Relaxed structures: P4/mbm V3B2(100) on I4/mmm SnF4(001)

2 cells of V3B2(100) on 2 of SnF4(001), with [001] along [110]; the film is strained by +0.9% and −4.3% in the plane and +0.9% along its normal. The learned potential PET-MAD placed the film on the substrate, for up to three pairs of terminations. DFT then relaxed up to 6 Å on each side of the interface, with the rest of the substrate held and the rest of the film rigid, and the same atoms of each slab alone.

The interface (16 B, 40 F, 10 Sn and 24 V atoms), relaxed in r2SCAN+rVV10:
90
Lattice="4.0647 4.0647 0 -4.0647 4.0647 0 0 0 44.8" pbc="T T F"
F -0.011 4.065 6.679
F 4.053 4.065 6.679
F -0.002 2.03 8.542
F -2.037 4.061 8.542
F 2.028 4.061 8.542
F -0.002 6.095 8.542
Sn -0.004 4.061 8.557
Sn 4.061 4.061 8.557
F -0.004 4.067 10.447
F 4.061 4.067 10.447
F -2.034 2.034 10.58
F 2.03 2.034 10.58
Sn -2.032 2.032 12.471
F 0 2.032 12.471
Sn 2.032 2.032 12.471
F -2.032 4.065 12.471
F 2.032 4.065 12.471
F 0 6.097 12.471
F 0 0 14.374
F -2.032 2.032 14.371
F 2.032 2.032 14.371
F 0 4.065 14.374
Sn 0 0 16.274
F 0 2.032 16.274
F -2.032 4.065 16.274
Sn 0 4.065 16.274
F 2.032 4.065 16.274
F 0 6.097 16.274
F 0 0 18.174
F -2.032 2.032 18.177
F 2.032 2.032 18.177
F 0 4.065 18.174
Sn -2.032 2.032 20.077
F 0 2.032 20.077
Sn 2.032 2.032 20.077
F -2.032 4.065 20.077
F 2.032 4.065 20.077
F 0 6.097 20.077
F 2.07 2.184 22.08
F 1.93 5.985 22.069
F -3.017 4.226 23.182
F 0.031 2.82 23.511
F -0.579 6.552 24.05
Sn 1.606 1.842 24.178
Sn -2.3 2.44 24.289
F -1.467 4.383 25.036
F 0.133 1.223 25.579
F 1.71 3.258 25.644
F -0.716 5.806 27.027
F -2.77 3.666 27.052
V -0.021 1.029 27.596
V 1.965 3.083 27.611
B -0.026 3.029 28.139
B 2.033 5.08 28.114
V -1.619 4.639 28.492
V 0.401 6.662 28.517
B 0.893 2.119 29.277
B 2.927 4.158 29.274
V -1.331 2.314 29.66
V 0.699 4.351 29.653
V -3.354 4.336 30.437
V -1.324 6.372 30.439
B -1.177 4.192 30.824
B 0.856 6.224 30.826
V 0.417 2.598 31.493
V 2.45 4.63 31.492
B -2.072 5.086 32.106
B -0.04 7.119 32.106
V -1.908 2.89 32.486
V 0.124 4.923 32.485
V 0.124 0.858 33.326
V 2.156 2.891 33.326
B -0.035 3.051 33.718
B 1.997 5.083 33.718
V -1.617 4.631 34.334
V 0.416 6.663 34.334
B 0.861 2.155 34.997
B 2.893 4.187 34.997
V -1.321 2.303 35.376
V 0.711 4.335 35.376
V -3.362 4.346 36.167
V -1.33 6.378 36.167
B -1.137 4.155 36.544
B 0.895 6.187 36.544
V 0.422 2.594 37.33
V 2.455 4.626 37.33
B -2.032 5.049 37.729
B 0.001 7.081 37.729
V -2 2.983 38.127
V 0.033 5.016 38.127

The strained slab of P4/mbm V3B2(100) alone (16 B and 24 V atoms), relaxed in r2SCAN+rVV10:
40
Lattice="4.0647 4.0647 0 -4.0647 4.0647 0 0 0 24" pbc="T T F"
V 0.044 0.923 6.773
V 2.076 2.955 6.773
B -0.002 3.001 7.165
B 2.031 5.033 7.165
V -1.645 4.644 7.576
V 0.387 6.676 7.576
B 0.881 2.118 8.371
B 2.913 4.151 8.371
V -1.359 2.325 8.718
V 0.674 4.358 8.718
V -3.368 4.335 9.527
V -1.336 6.367 9.527
B -1.188 4.188 9.906
B 0.844 6.22 9.906
V 0.398 2.601 10.562
V 2.431 4.633 10.562
B -2.084 5.083 11.189
B -0.052 7.116 11.189
V -1.92 2.887 11.578
V 0.112 4.919 11.578
V 0.11 0.857 12.409
V 2.142 2.889 12.409
B -0.05 3.049 12.801
B 1.983 5.082 12.801
V -1.631 4.63 13.418
V 0.402 6.662 13.418
B 0.847 2.154 14.08
B 2.879 4.186 14.08
V -1.335 2.302 14.459
V 0.697 4.334 14.459
V -3.377 4.344 15.25
V -1.344 6.377 15.25
B -1.151 4.153 15.627
B 0.881 6.186 15.627
V 0.408 2.592 16.413
V 2.44 4.625 16.413
B -2.046 5.047 16.812
B -0.013 7.08 16.812
V -2.014 2.982 17.21
V 0.018 5.014 17.21

The interface (16 B, 40 F, 10 Sn and 24 V atoms), relaxed in r2SCAN+rVV10:
90
Lattice="4.0647 4.0647 0 -4.0647 4.0647 0 0 0 44.8" pbc="T T F"
F -0.011 4.065 6.825
F 4.053 4.065 6.825
F -0.002 2.03 8.687
F -2.037 4.061 8.688
Sn -0.004 4.061 8.702
F 2.028 4.061 8.688
Sn 4.061 4.061 8.702
F -0.002 6.095 8.687
F -0.004 4.067 10.593
F 4.061 4.067 10.593
F -2.034 2.034 10.726
F 2.03 2.034 10.726
Sn -2.032 2.032 12.617
F 0 2.032 12.617
Sn 2.032 2.032 12.617
F -2.032 4.065 12.617
F 2.032 4.065 12.617
F 0 6.097 12.617
F 0 0 14.52
F -2.032 2.032 14.517
F 2.032 2.032 14.517
F 0 4.065 14.52
Sn 0 0 16.42
F 0 2.032 16.42
F -2.032 4.065 16.42
Sn 0 4.065 16.42
F 2.032 4.065 16.42
F 0 6.097 16.42
F 0 0 18.32
F -2.032 2.032 18.323
F 2.032 2.032 18.323
F 0 4.065 18.32
Sn -2.032 2.032 20.223
F 0 2.032 20.223
Sn 2.032 2.032 20.223
F -2.032 4.065 20.223
F 2.032 4.065 20.223
F 0 6.097 20.223
F -0.049 4.112 21.831
F 2.22 5.906 22.114
F 1.817 2.258 22.201
F -3.758 3.782 22.589
Sn 0.573 3.508 23.519
F -1.311 3.522 24.182
F 0.551 5.394 24.172
F 0.479 1.763 24.445
F 2.32 3.612 24.439
Sn -3.565 3.581 24.507
F -1.16 5.253 26.07
F -1.969 2.002 26.604
V -1.744 3.913 27.315
V 0.183 5.842 27.313
B 0.845 1.249 28.198
B 2.845 3.249 28.198
V -1.306 1.336 28.361
V 0.668 3.427 28.483
V -3.421 3.452 29.243
V -1.358 5.453 29.283
B -1.222 3.259 29.568
B 0.836 5.317 29.568
V 0.351 1.71 30.302
V 2.385 3.743 30.303
B -2.123 4.176 30.911
B -0.081 6.218 30.911
V -1.961 1.991 31.301
V 0.067 4.028 31.291
V -3.994 4.024 32.112
V -1.956 6.051 32.118
B -0.091 2.159 32.514
B 1.936 4.186 32.514
V -1.669 3.732 33.153
V 0.363 5.764 33.153
B 0.812 1.252 33.779
B 2.844 3.284 33.779
V -1.388 1.417 34.184
V 0.645 3.449 34.184
V -3.404 3.434 34.966
V -1.372 5.466 34.966
B -1.219 3.282 35.424
B 0.814 5.314 35.424
V 0.359 1.704 35.98
V 2.392 3.736 35.98
B -2.152 4.216 36.649
B -0.12 6.248 36.649
V -1.991 2.021 37.097
V 0.042 4.054 37.097
V 0.004 0.026 37.787
V 2.036 2.058 37.787
B -0.057 2.119 38.047
B 1.975 4.151 38.047

The strained slab of P4/mbm V3B2(100) alone (16 B and 24 V atoms), relaxed in r2SCAN+rVV10:
40
Lattice="4.0647 4.0647 0 -4.0647 4.0647 0 0 0 24" pbc="T T F"
V -1.749 3.813 6.698
V 0.283 5.845 6.698
B 0.806 1.258 7.369
B 2.838 3.29 7.369
V -1.379 1.409 7.672
V 0.654 3.442 7.672
V -3.398 3.429 8.466
V -1.366 5.462 8.466
B -1.216 3.279 8.852
B 0.816 5.311 8.852
V 0.343 1.72 9.522
V 2.375 3.753 9.522
B -2.128 4.191 10.15
B -0.096 6.224 10.15
V -1.969 2 10.54
V 0.063 4.032 10.54
V -3.997 4.028 11.347
V -1.965 6.06 11.347
B -0.096 2.159 11.749
B 1.936 4.191 11.749
V -1.673 3.736 12.39
V 0.359 5.768 12.39
B 0.808 1.256 13.017
B 2.841 3.288 13.017
V -1.391 1.421 13.421
V 0.641 3.453 13.421
V -3.407 3.438 14.203
V -1.375 5.47 14.203
B -1.222 3.286 14.662
B 0.81 5.318 14.662
V 0.356 1.708 15.217
V 2.388 3.74 15.217
B -2.156 4.22 15.886
B -0.124 6.252 15.886
V -1.994 2.025 16.334
V 0.038 4.058 16.334
V 0.001 0.03 17.024
V 2.033 2.062 17.024
B -0.06 2.123 17.284
B 1.972 4.155 17.284

The interface (16 B, 40 F, 10 Sn and 24 V atoms), relaxed in r2SCAN+rVV10:
90
Lattice="4.0647 4.0647 0 -4.0647 4.0647 0 0 0 44.8" pbc="T T F"
F -0.011 4.065 7.041
F 4.053 4.065 7.041
F -0.002 2.03 8.903
F -2.037 4.061 8.904
Sn -0.004 4.061 8.918
F 2.028 4.061 8.904
Sn 4.061 4.061 8.918
F -0.002 6.095 8.903
F -0.004 4.067 10.809
F 4.061 4.067 10.809
F -2.034 2.034 10.941
F 2.03 2.034 10.941
Sn -2.032 2.032 12.833
F 0 2.032 12.833
Sn 2.032 2.032 12.833
F -2.032 4.065 12.833
F 2.032 4.065 12.833
F 0 6.097 12.833
F 0 0 14.736
F -2.032 2.032 14.733
F 2.032 2.032 14.733
F 0 4.065 14.736
Sn 0 0 16.636
F 0 2.032 16.636
F -2.032 4.065 16.636
Sn 0 4.065 16.636
F 2.032 4.065 16.636
F 0 6.097 16.636
F 0 0 18.536
F -2.032 2.032 18.539
F 2.032 2.032 18.539
F 0 4.065 18.536
Sn -2.032 2.032 20.439
F 0 2.032 20.439
Sn 2.032 2.032 20.439
F -2.032 4.065 20.439
F 2.032 4.065 20.439
F 0 6.097 20.439
F -0.056 0.063 22.156
F -2.027 2.033 22.329
F -2.019 6.081 22.33
F 0.09 3.991 22.759
Sn -0.018 0.04 24.043
F -2.135 4.025 24.233
F 0.012 6.22 24.227
F 0.023 1.95 24.484
F 2.135 4.101 24.485
Sn -0.028 4.114 24.665
F -3.877 3.896 26.175
F -1.892 5.979 26.311
B -0.618 2.669 27.198
B 1.418 4.705 27.198
V -0.703 4.79 27.306
V -2.744 2.767 27.442
V 1.398 2.69 28.049
V -0.662 0.685 28.073
B -2.559 4.603 28.67
B -0.515 6.646 28.67
V -1.014 3.066 29.286
V 1.022 5.101 29.286
B 0.572 1.484 29.819
B 2.603 3.516 29.819
V -3.337 3.36 30.293
V -1.299 5.387 30.272
V -1.28 1.303 31.054
V 0.75 3.338 31.052
B -1.455 3.51 31.485
B 0.577 5.542 31.485
V 1.022 1.034 32.111
V 3.054 3.065 32.111
B -0.553 2.609 32.754
B 1.479 4.642 32.754
V -2.747 2.769 33.143
V -0.714 4.801 33.143
V -0.713 0.735 33.95
V 1.32 2.768 33.95
B -2.588 4.645 34.351
B -0.556 6.677 34.351
V -0.997 3.052 34.974
V 1.035 5.085 34.974
B 0.556 1.499 35.652
B 2.588 3.531 35.652
V -3.358 3.379 36.027
V -1.326 5.411 36.027
V -1.316 1.339 36.82
V 0.716 3.371 36.82
B -1.439 3.495 37.094
B 0.594 5.527 37.094
V -2.906 4.954 37.791
V -0.873 6.986 37.791

The strained slab of P4/mbm V3B2(100) alone (16 B and 24 V atoms), relaxed in r2SCAN+rVV10:
40
Lattice="4.0647 4.0647 0 -4.0647 4.0647 0 0 0 24" pbc="T T F"
B -0.575 2.631 6.686
B 1.458 4.663 6.686
V -2.668 2.692 6.967
V -0.636 4.725 6.967
V -0.697 0.721 7.637
V 1.336 2.753 7.637
B -2.56 4.616 8.096
B -0.527 6.648 8.096
V -1.017 3.074 8.768
V 1.015 5.106 8.768
B 0.576 1.48 9.32
B 2.608 3.513 9.32
V -3.347 3.371 9.786
V -1.314 5.403 9.786
V -1.291 1.315 10.557
V 0.741 3.348 10.557
B -1.462 3.518 10.977
B 0.57 5.551 10.977
V 1.017 1.04 11.601
V 3.049 3.072 11.601
B -0.559 2.616 12.246
B 1.473 4.648 12.246
V -2.752 2.776 12.635
V -0.72 4.808 12.635
V -0.718 0.742 13.442
V 1.314 2.774 13.442
B -2.594 4.651 13.843
B -0.561 6.684 13.843
V -1.003 3.059 14.466
V 1.03 5.091 14.466
B 0.55 1.506 15.144
B 2.583 3.538 15.144
V -3.363 3.385 15.519
V -1.331 5.418 15.519
V -1.321 1.345 16.312
V 0.711 3.378 16.312
B -1.444 3.501 16.585
B 0.588 5.534 16.585
V -2.911 4.96 17.282
V -0.879 6.993 17.282
